Relaxed surfaces of NiHCu (P4/mmm)

Miller indices refer to the conventional cell with roughly a = 2.6 Å, c = 3.6 Å. A slab's termination, or an adsorbate's site, needn't be the most stable one. Unless it was free, the lattice is the bulk crystal's, which may come from another functional.

A (001) slab (2 Cu, 2 H and 2 Ni atoms), relaxed in r2SCAN with the first 3 atoms held:
6
Lattice="2.5251 0 0 0 2.5251 0 0 0 19.7972" pbc="T T F"
H 1.263 1.263 5.556
Ni 0 0 5.922
Cu 1.263 1.263 7.706
H 1.263 1.263 9.524
Ni 0 0 9.63
Cu 1.263 1.263 11.456

A (001) slab (2 Cu, 2 H and 2 Ni atoms), relaxed in r2SCAN with the first 3 atoms held:
6
Lattice="2.5251 0 0 0 2.5251 0 0 0 19.7972" pbc="T T F"
Cu 1.263 1.263 5.848
Ni 0 0 7.706
H 1.263 1.263 7.706
Cu 1.263 1.263 9.591
Ni 0 0 11.376
H 1.263 1.263 11.741

A (001) slab with H added as an adsorbate (8 Cu, 9 H and 8 Ni atoms), relaxed in r2SCAN with the first 12 atoms held:
25
Lattice="5.0502 0 0 0 5.0502 0 0 0 19.7972" pbc="T T F"
H 1.263 1.263 5.556
H 3.788 1.263 5.556
H 1.263 3.788 5.556
H 3.788 3.788 5.556
Ni 0 0 5.922
Ni 2.525 0 5.922
Ni 0 2.525 5.922
Ni 2.525 2.525 5.922
Cu 1.263 1.263 7.706
Cu 3.788 1.263 7.706
Cu 1.263 3.788 7.706
Cu 3.788 3.788 7.706
H 1.26 1.26 9.546
H 3.79 1.26 9.546
H 1.26 3.79 9.546
H 3.79 3.79 9.546
Ni 0 0 9.55
Ni 2.525 0 9.593
Ni 0 2.525 9.593
Ni 2.525 2.525 9.737
Cu 1.246 1.246 11.488
Cu 3.804 1.246 11.488
Cu 1.246 3.804 11.488
Cu 3.804 3.804 11.488
H 0 0 12.079

A (001) slab with H added as an adsorbate (8 Cu, 9 H and 8 Ni atoms), relaxed in r2SCAN with the first 12 atoms held:
25
Lattice="5.0502 0 0 0 5.0502 0 0 0 19.7972" pbc="T T F"
H 1.263 1.263 5.556
H 3.788 1.263 5.556
H 1.263 3.788 5.556
H 3.788 3.788 5.556
Ni 0 0 5.922
Ni 2.525 0 5.922
Ni 0 2.525 5.922
Ni 2.525 2.525 5.922
Cu 1.263 1.263 7.706
Cu 3.788 1.263 7.706
Cu 1.263 3.788 7.706
Cu 3.788 3.788 7.706
H 1.268 3.788 9.522
H 3.782 3.788 9.522
H 1.25 1.263 9.576
H 3.8 1.263 9.576
Ni 0 2.535 9.578
Ni 0 5.04 9.578
Ni 2.525 0.013 9.659
Ni 2.525 2.512 9.659
Cu 1.267 3.788 11.442
Cu 3.783 3.788 11.442
Cu 1.237 1.263 11.508
Cu 3.813 1.263 11.508
H 0 1.263 12.565

A (001) slab with H added as an adsorbate (8 Cu, 9 H and 8 Ni atoms), relaxed in r2SCAN with the first 12 atoms held:
25
Lattice="5.0502 0 0 0 5.0502 0 0 0 19.7972" pbc="T T F"
H 1.263 1.263 5.556
H 3.788 1.263 5.556
H 1.263 3.788 5.556
H 3.788 3.788 5.556
Ni 0 0 5.922
Ni 2.525 0 5.922
Ni 0 2.525 5.922
Ni 2.525 2.525 5.922
Cu 1.263 1.263 7.706
Cu 3.788 1.263 7.706
Cu 1.263 3.788 7.706
Cu 3.788 3.788 7.706
H 3.788 1.263 9.547
H 1.263 3.788 9.547
H 3.788 3.788 9.505
Ni 2.527 2.527 9.616
Ni 5.049 2.527 9.616
Ni 2.527 5.049 9.616
Ni 5.049 5.049 9.616
H 1.263 1.263 9.66
Cu 3.788 3.788 11.426
Cu 1.263 1.263 11.495
Cu 3.788 1.263 11.485
Cu 1.263 3.788 11.485
H 1.263 1.263 12.981
